Relaxed surfaces of TaHf2AlO8 (I-42m)

Miller indices refer to the conventional cell with roughly a = 4.9 Å, c = 10.2 Å. A slab's termination, or an adsorbate's site, needn't be the most stable one. Unless it was free, the lattice is the bulk crystal's, which may come from another functional.

A (001) slab (3 Al, 6 Hf, 24 O and 3 Ta atoms), relaxed in PBEsol with the first 16 atoms held:
36
Lattice="4.9349 0 0 0 4.9349 0 0 0 29.5433" pbc="T T F"
O 3.967 0.968 11.876
O 0.968 3.967 11.876
O 1.354 1.354 12.583
O 3.581 3.581 12.583
Ta 0 0 13.467
Al 2.467 2.467 13.467
O 3.581 1.354 14.35
O 1.354 3.581 14.35
O 0.968 0.968 15.057
O 3.967 3.967 15.057
Hf 2.467 0 16.009
Hf 0 2.467 16.009
O 3.435 1.5 16.96
O 1.5 3.435 16.96
O 1.113 1.113 17.667
O 3.822 3.822 17.667
O 1.275 1.275 7.514
O 3.66 3.66 7.514
Al 0 0 8.149
Ta 2.467 2.467 8.42
O 3.834 1.101 9.07
O 1.101 3.834 9.07
O 1.526 1.526 10.055
O 3.409 3.409 10.055
Hf 2.467 0 10.934
Hf 0 2.467 10.934
Al 0 0 18.552
Ta 2.467 2.467 18.555
O 3.801 1.134 19.393
O 1.134 3.801 19.393
O 1.46 1.46 20.197
O 3.475 3.475 20.197
Hf 2.467 0 21.099
Hf 0 2.467 21.099
O 3.798 1.137 22.059
O 1.137 3.798 22.059

A (100) slab (5 Al, 10 Hf, 40 O and 5 Ta atoms), relaxed in PBEsol:
60
Lattice="4.9349 0 0 0 10.1668 0 0 0 27.0959" pbc="T T F"
O 3.76 0.981 7.523
O 1.174 9.185 7.523
O 3.908 3.897 7.762
O 1.027 6.27 7.762
Ta 0 0 8.589
Hf 2.867 2.504 8.604
Al 0 5.083 8.6
Hf 2.068 7.663 8.604
O 1.007 1.612 9.226
O 3.928 8.555 9.226
O 1.174 4.205 9.688
O 3.761 5.962 9.688
O 3.627 0.95 10.057
O 1.307 9.216 10.057
O 3.444 3.414 10.275
O 1.491 6.753 10.275
Hf 0.097 2.457 11.037
Hf 4.838 7.71 11.037
Al 2.467 0 11.07
Ta 2.467 5.083 11.085
O 1.311 0.898 12.079
O 1.456 3.507 12.051
O 3.479 6.66 12.051
O 3.624 9.269 12.079
O 3.772 4.208 12.489
O 1.163 5.959 12.489
O 3.967 1.582 12.625
O 0.968 8.585 12.625
Ta 0 0 13.548
Hf 2.467 2.629 13.548
Al 0 5.083 13.548
Hf 2.467 7.538 13.548
O 0.968 1.582 14.471
O 3.967 8.585 14.471
O 1.163 4.208 14.607
O 3.772 5.959 14.607
O 3.624 0.898 15.017
O 3.479 3.507 15.045
O 1.456 6.66 15.045
O 1.311 9.269 15.017
Al 2.467 0 16.026
Ta 2.467 5.083 16.011
Hf 4.838 2.457 16.059
Hf 0.097 7.71 16.059
O 1.491 3.414 16.821
O 3.444 6.753 16.821
O 1.307 0.95 17.039
O 3.627 9.216 17.039
O 3.761 4.205 17.408
O 1.174 5.962 17.408
O 3.928 1.612 17.87
O 1.007 8.555 17.87
Ta 0 0 18.507
Hf 2.068 2.504 18.492
Al 0 5.083 18.496
Hf 2.867 7.663 18.492
O 1.027 3.897 19.334
O 3.908 6.27 19.334
O 1.174 0.981 19.573
O 3.76 9.185 19.573

A (112) slab (4 Al, 8 Hf, 32 O and 4 Ta atoms), relaxed in PBEsol with the first 20 atoms held:
48
Lattice="6.1658 0 0 0 6.979 0 0 0 25.6098" pbc="T T F"
O 4.302 0 11.049
Ta 2.216 0 11.277
Hf 5.299 1.745 11.277
Al 2.216 3.489 11.277
Hf 5.299 5.234 11.277
O 2.945 1.915 11.777
O 2.945 5.064 11.777
O 0.597 3.489 12.075
O 0.404 0 12.356
O 2.753 0 13.305
O 5.096 2.121 13.254
O 5.096 4.858 13.254
O 2.327 3.489 13.926
Al 0.241 0 14.154
Hf 3.324 1.745 14.154
Ta 0.241 3.489 14.154
Hf 3.324 5.234 14.154
O 0.97 1.574 14.654
O 0.97 5.405 14.654
O 4.788 0 14.952
O 2.966 2.167 7.514
O 2.966 4.811 7.514
O 0.593 0 7.558
O 0.004 3.489 7.843
Hf 1.129 1.74 8.362
Ta 4.026 3.489 8.428
Hf 1.129 5.239 8.362
Al 4.265 0 8.835
O 4.99 1.566 8.98
O 4.99 5.413 8.98
O 2.576 0 9.246
O 2.234 3.489 9.502
O 0.914 1.364 10.368
O 4.637 3.489 10.444
O 0.914 5.615 10.368
O 4.541 3.489 15.221
O 3.084 1.33 16.136
O 0.711 3.489 16.08
O 3.084 5.649 16.136
Hf 1.357 1.841 16.966
Al 4.358 3.489 17.045
Hf 1.357 5.138 16.966
Ta 4.537 0 17.078
O 0.56 0 17.234
O 5.284 1.946 17.431
O 5.284 5.033 17.431
O 2.58 3.489 17.714
O 3.322 0 18.385

A (105) slab (6 Al, 12 Hf, 48 O and 6 Ta atoms), relaxed in PBEsol with the first 28 atoms held:
72
Lattice="4.9349 0 0 -2.4674 13.3434 0 0 0 26.5111" pbc="T T F"
Al 0 1.937 11.098
O 1.5 5.718 11.26
O 1.113 3.302 11.491
Hf 2.467 7.468 11.568
O 1.354 11.41 11.737
O 3.435 3.929 11.997
Ta 0 12.999 12.038
O 0.968 8.725 12.079
O 3.822 1.244 12.339
Hf 0 5.186 12.508
O -1.354 9.352 12.585
O -0.968 6.935 12.816
Al 2.467 10.717 12.978
O 1.5 1.156 13.14
Hf 2.467 2.905 13.448
O -1.354 12.083 13.371
O 1.354 6.847 13.617
Ta 0 8.436 13.918
O 0.968 12.71 13.877
O 0.968 4.162 13.959
O 1.354 10.025 14.219
Hf 0 0.624 14.388
O 3.581 4.789 14.465
O 3.967 2.373 14.696
Al 2.467 6.155 14.858
O -0.968 9.936 15.02
O -1.354 7.52 15.251
Hf 0 11.686 15.328
O 3.687 1.796 7.343
O -1.148 7.479 7.896
O -1.348 13.148 8.066
Hf -0.301 3.323 8.155
O 3.227 4.623 8.359
O -1.099 10.38 8.485
Ta 2.763 8.876 8.617
Hf 2.485 1.046 8.732
O 0.829 5.077 8.883
O 1.43 2.721 8.991
Al -0.13 6.55 9.101
O 1.496 10.456 9.179
O 1.159 7.891 9.461
Hf -2.2 12.126 9.488
O 3.796 2.642 9.865
O 1.086 13.236 9.985
Ta 2.353 4.345 10.102
O -1.366 8.602 10.269
O 3.71 5.982 10.414
Hf 0.217 9.913 10.646
O 1.17 0.59 10.665
O -0.938 11.526 10.907
O 1.283 2.125 15.457
O 1.041 8.048 15.74
O -1.614 12.8 15.748
Ta -0.08 3.756 15.921
O 1.428 5.429 16.136
Hf 2.587 9.167 16.431
O 3.456 0.26 16.564
O 1.443 11.021 16.606
Al 2.182 1.696 16.965
O -0.865 5.37 17.038
O 3.445 2.987 17.078
Hf 0.218 7.205 17.418
O 1.01 3.318 17.557
O -1.086 11.124 17.56
Ta 2.473 12.674 17.606
Hf 2.312 4.79 17.815
O -1.475 8.095 17.795
O 1.152 0.694 18.096
O 1.045 9.011 18.122
Al 0.509 10.646 18.181
O 1.289 6.136 18.742
O 1.417 11.95 18.987
